Relaxed structures from a DFT study of the reaction O-H* + Sn(NMe2)4 → O-Sn(NMe2)3* + HNMe2 (first ligand exchange) on α-cristobalite SiO2(101) with 4.9 single silanols per nm²

They can include metastable forms and reference structures, such as a clean host or a free molecule. Learned potentials proposed many of the starting structures, and made any amorphous part.

A slab (C6H33N3O64Si32Sn), relaxed in r2SCAN+rVV10 with the first 40 atoms held:
139
Lattice="12.8567 0 0 -2.0524 12.6918 0 0 0 27.5" pbc="T T F"
H 7.08 2.814 6
H 3.353 5.987 6
H -0.375 9.16 6
H 8.755 12.333 6
H 1.73 0.184 6.474
H 10.859 3.357 6.474
H 7.132 6.53 6.474
H 3.405 9.703 6.474
O 5.86 1.102 7.332
O 2.133 4.275 7.332
O 11.262 7.448 7.332
O 7.535 10.621 7.332
Si 6.589 2.542 7.355
Si 2.862 5.715 7.355
Si -0.866 8.888 7.355
Si 8.264 12.061 7.355
Si 2.254 0.295 7.843
O 9.267 0.518 7.773
Si 11.383 3.467 7.843
O 5.539 3.691 7.773
Si 7.656 6.64 7.843
O 1.812 6.864 7.773
Si 3.929 9.813 7.843
O 10.941 10.037 7.773
O 0 2.816 7.898
O 9.129 5.989 7.898
O 5.402 9.162 7.898
O 1.675 12.335 7.898
Si 5.232 0.017 8.345
O 2.383 1.84 8.29
Si 1.505 3.19 8.345
O 11.512 5.013 8.29
Si 10.634 6.363 8.345
O 7.785 8.186 8.29
Si 6.907 9.536 8.345
O 4.058 11.358 8.29
O 7.806 2.577 8.414
O 4.078 5.75 8.414
O 0.351 8.923 8.414
O 9.481 12.096 8.414
Si 10.775 11.238 8.847
Si 9.109 1.72 8.852
O 10.407 2.68 8.862
Si 5.377 4.889 8.853
O 6.679 5.846 8.864
Si 1.652 8.066 8.856
O 2.954 9.02 8.863
O -0.775 12.188 8.866
O 5.243 0.651 9.835
O 1.521 3.848 9.81
O 10.67 7.005 9.823
O 6.924 10.17 9.827
O 5.184 4.292 10.344
O 10.522 10.66 10.332
O 8.954 1.15 10.356
O 1.475 7.509 10.365
O 0.121 2.144 11.238
O 9.206 5.333 11.216
O 1.754 11.66 11.216
Si 4.594 0.385 11.292
Si 0.874 3.58 11.255
Si 9.994 6.747 11.258
O 5.485 8.506 11.259
Si 6.266 9.927 11.276
O -0.167 4.768 11.602
O 8.972 7.947 11.597
O 5.254 11.131 11.621
O 3.582 1.587 11.676
Si 11.051 10.837 11.848
Si 9.424 1.365 11.892
Si 5.665 4.501 11.877
Si 1.934 7.709 11.907
O -0.34 10.188 11.984
O 7.146 3.904 12.119
O 10.898 0.769 12.171
O 5.776 6.07 12.229
O 3.406 7.106 12.174
O 9.535 2.934 12.27
O 2.053 3.634 12.35
O 2.022 9.265 12.333
Si 1.171 10.645 12.344
O -1.662 12.395 12.254
O 5.758 0.371 12.418
Si 12.459 1.108 12.381
Si 8.686 4.3 12.358
O 11.145 6.755 12.396
Si 4.965 7.455 12.384
O 7.44 9.939 12.389
Si -0.386 5.895 12.745
Si 8.752 9.069 12.744
O 8.358 0.595 12.825
Si 3.338 2.747 12.787
O 0.881 6.896 12.838
O 10.028 10.059 12.836
Si 5.063 12.25 12.781
O 4.639 3.716 12.851
O 1.264 11.412 13.744
O -0.113 1.778 13.842
O 8.897 5.01 13.817
O 5.214 8.081 13.864
H 0.827 1.832 14.09
H 6.134 8.251 14.109
O 2.886 2.157 14.217
H 9.803 4.975 14.153
O -0.72 5.171 14.169
H 8.687 7.412 14.243
O 8.423 8.337 14.165
H -0.368 4.282 14.295
O 4.973 11.601 14.254
H 4.361 10.87 14.489
H 3.412 1.517 14.796
H 1.971 8.548 14.946
H -1.221 11.596 14.863
H 6.062 0.714 15.388
H 3.547 8.004 15.522
C 2.702 8.658 15.748
Sn 1.646 11.373 15.655
N 3.184 10.044 15.82
H 10.737 10.479 15.89
C -1.344 11.255 15.892
H 5.426 2.259 15.982
N 4.063 0.669 16.068
C 5.435 1.175 16.149
N -0.098 10.709 16.404
H -1.721 12.1 16.49
H 2.236 8.324 16.686
H 5.006 9.575 16.723
C 4.139 10.217 16.912
H 4.496 11.247 16.949
H 2.221 0.809 17.093
H 5.888 0.992 17.132
H 3.195 2.284 17.083
C 3.241 1.193 17.163
C -0.175 10.313 17.795
H -0.932 9.529 17.918
H 3.73 9.942 17.895
H 0.78 9.901 18.134
H 3.643 0.941 18.153
H -0.447 11.141 18.47

A slab (C6H33N3O64Si32Sn), relaxed in r2SCAN+rVV10 with the first 40 atoms held:
139
Lattice="12.8567 0 0 -2.0524 12.6918 0 0 0 27.5" pbc="T T F"
H 7.08 2.814 6
H 3.353 5.987 6
H -0.375 9.16 6
H 8.755 12.333 6
H 1.73 0.184 6.474
H 10.859 3.357 6.474
H 7.132 6.53 6.474
H 3.405 9.703 6.474
O 5.86 1.102 7.332
O 2.133 4.275 7.332
O 11.262 7.448 7.332
O 7.535 10.621 7.332
Si 6.589 2.542 7.355
Si 2.862 5.715 7.355
Si -0.866 8.888 7.355
Si 8.264 12.061 7.355
Si 2.254 0.294 7.843
O 9.266 0.518 7.774
Si 11.383 3.467 7.843
O 5.539 3.691 7.774
Si 7.656 6.64 7.843
O 1.812 6.864 7.774
Si 3.929 9.813 7.843
O 10.942 10.037 7.774
O 0 2.816 7.898
O 9.129 5.989 7.898
O 5.402 9.162 7.898
O 1.675 12.335 7.898
Si 5.232 0.017 8.345
O 2.383 1.84 8.29
Si 1.505 3.19 8.345
O 11.512 5.013 8.29
Si 10.634 6.363 8.345
O 7.785 8.186 8.29
Si 6.907 9.536 8.345
O 4.058 11.358 8.29
O 7.806 2.577 8.414
O 4.078 5.75 8.414
O 0.351 8.923 8.414
O 9.48 12.096 8.414
Si 9.108 1.72 8.849
Si 5.38 4.892 8.846
Si 10.773 11.237 8.847
O 10.407 2.679 8.863
O 6.679 5.851 8.864
Si 1.651 8.067 8.858
O 2.955 9.02 8.863
O -0.776 12.187 8.867
O 5.239 0.649 9.831
O 1.543 3.817 9.832
O 10.669 7.009 9.822
O 6.916 10.173 9.828
O 8.944 1.145 10.349
O 5.21 4.285 10.331
O 10.502 10.655 10.327
O 1.478 7.508 10.367
O 0.107 2.136 11.246
O 9.203 5.35 11.224
Si 4.597 0.407 11.294
Si 0.887 3.555 11.278
Si 10.001 6.758 11.261
O 5.477 8.556 11.309
Si 6.279 9.962 11.292
O 1.779 11.675 11.277
O -0.137 4.761 11.61
O 8.983 7.957 11.611
O 5.29 11.185 11.641
O 3.589 1.619 11.651
Si 11.073 10.824 11.831
Si 9.44 1.374 11.872
Si 5.693 4.527 11.854
Si 1.948 7.706 11.907
O -0.318 10.171 11.9
O 10.898 0.74 12.137
O 7.16 3.907 12.136
O 9.57 2.944 12.231
O 5.817 6.099 12.178
O 3.42 7.089 12.156
O -1.64 12.382 12.229
O 2.045 9.259 12.335
O 5.781 0.457 12.398
Si 12.457 1.075 12.369
O 2.027 3.566 12.426
Si 8.706 4.3 12.357
O 11.16 6.75 12.391
Si 4.971 7.458 12.391
O 7.469 9.974 12.388
Si 1.168 10.626 12.364
Si -0.369 5.894 12.743
Si 8.769 9.089 12.75
O 8.372 0.647 12.837
Si 3.381 2.753 12.794
O 4.638 3.779 12.818
O 0.898 6.892 12.841
O 10.064 10.051 12.841
Si 5.064 12.311 12.781
O -0.155 1.724 13.848
O 8.928 4.969 13.833
O 1.136 11.324 13.802
O 5.198 8.012 13.903
H 9.845 4.956 14.144
H 6.112 8.208 14.148
H 0.747 1.644 14.185
O -0.72 5.178 14.169
O 8.411 8.372 14.173
O 4.874 11.635 14.221
O 3.131 2.128 14.263
H -0.323 4.314 14.325
H 8.732 7.472 14.295
H 6.702 2.004 14.365
H 1.706 11.044 14.59
H 3.884 1.683 14.728
H 5.762 3.277 15.131
C 6.288 2.336 15.317
H 3.688 9.207 15.256
H 2.058 8.74 15.741
N 5.326 1.353 15.845
Sn 4.018 12.128 15.915
H 7.113 2.541 16.011
C 2.911 9.376 16.002
N 2.478 10.777 15.987
H 7.069 10.869 16.316
H 5.717 9.79 16.687
H 0.595 10.316 16.762
H 0.998 12.028 16.807
H 4.172 2.756 16.885
H 3.279 9.059 16.987
C 1.407 11.026 16.95
H 9.017 0.554 17.123
C 4.75 1.851 17.1
C 6.291 10.64 17.058
N 5.416 11.775 17.342
H 4.072 1.119 17.538
C 8.228 0.23 17.82
H 5.51 2.112 17.848
H 7.569 1.079 18.009
H 6.789 10.328 17.984
H 1.725 10.907 17.995
H 6.662 12.666 18.769
